Relaxed crystal structures

Na5BaI7 (Cmcm), relaxed in r2SCAN+rVV10:
{"group": "Cmcm", "cell": {"a": 4.611, "b": 14.893, "c": 26.764}, "sites": [["Na", "4a", 0, 0, 0], ["Na", "8f", 0, 0.2759, 0.0706], ["Na", "8f", 0, 0.4586, 0.6412], ["Ba", "4c", 0, 0.7968, 0.25], ["I", "4c", 0, 0.4666, 0.25], ["I", "8f", 0, 0.0947, 0.6119], ["I", "8f", 0, 0.1827, 0.174], ["I", "8f", 0, 0.3648, 0.5352]]}

CsBaI3 (Pnma), relaxed in r2SCAN+rVV10:
{"group": "Pnma", "cell": {"a": 9.184, "b": 5.339, "c": 19.67}, "sites": [["Cs", "4c", 0.1242, 0.25, 0.1987], ["Ba", "4c", 0.2661, 0.25, 0.9549], ["I", "4c", 0.1692, 0.25, 0.7886], ["I", "4c", 0.367, 0.25, 0.5516], ["I", "4c", 0.5084, 0.25, 0.0965]]}

K4BaI6 (Cmcm), relaxed in r2SCAN+rVV10:
{"group": "Cmcm", "cell": {"a": 4.837, "b": 16.274, "c": 24.393}, "sites": [["K", "8f", 0, 0.0866, 0.1291], ["K", "8f", 0, 0.3566, 0.0376], ["Ba", "4c", 0, 0.8372, 0.25], ["I", "4a", 0, 0, 0], ["I", "4c", 0, 0.188, 0.25], ["I", "8f", 0, 0.2688, 0.5955], ["I", "8f", 0, 0.4404, 0.1674]]}

K4BaI6 (R-3c), relaxed in r2SCAN+rVV10:
{"group": "R-3c", "cell": {"a": 14.18, "c": 16.996}, "sites": [["Ba", "6b", 0, 0, 0], ["K", "6a", 0, 0, 0.25], ["K", "18e", 0.3861, 0, 0.25], ["I", "36f", 0.2045, 0.0313, 0.1159]]}

Cs4BaI6 (R-3c), relaxed in r2SCAN+rVV10:
{"group": "R-3c", "cell": {"a": 14.72, "c": 18.433}, "sites": [["Cs", "6a", 0, 0, 0.25], ["Cs", "18e", 0.3821, 0, 0.25], ["Ba", "6b", 0, 0, 0], ["I", "36f", 0.0334, 0.2023, 0.3926]]}

BaIF (P4/nmm), relaxed in r2SCAN+rVV10:
{"group": "P4/nmm", "origin": 2, "cell": {"a": 4.656, "c": 7.885}, "sites": [["Ba", "2c", 0.25, 0.25, 0.1692], ["I", "2c", 0.25, 0.25, 0.6528], ["F", "2a", 0.75, 0.25, 0]]}

CsBaI3 (Cmcm), relaxed in r2SCAN+rVV10:
{"group": "Cmcm", "cell": {"a": 5.027, "b": 15.765, "c": 12.768}, "sites": [["Cs", "4c", 0, 0.2491, 0.25], ["Ba", "4a", 0, 0, 0], ["I", "4c", 0, 0.9305, 0.25], ["I", "8f", 0, 0.6433, 0.0531]]}

Cs4BaI6 (R-3c), relaxed in r2SCAN:
{"group": "R-3c", "cell": {"a": 15.003, "c": 18.698}, "sites": [["Cs", "6a", 0, 0, 0.25], ["Cs", "18e", 0.3792, 0, 0.25], ["Ba", "6b", 0, 0, 0], ["I", "36f", 0.032, 0.1993, 0.3935]]}
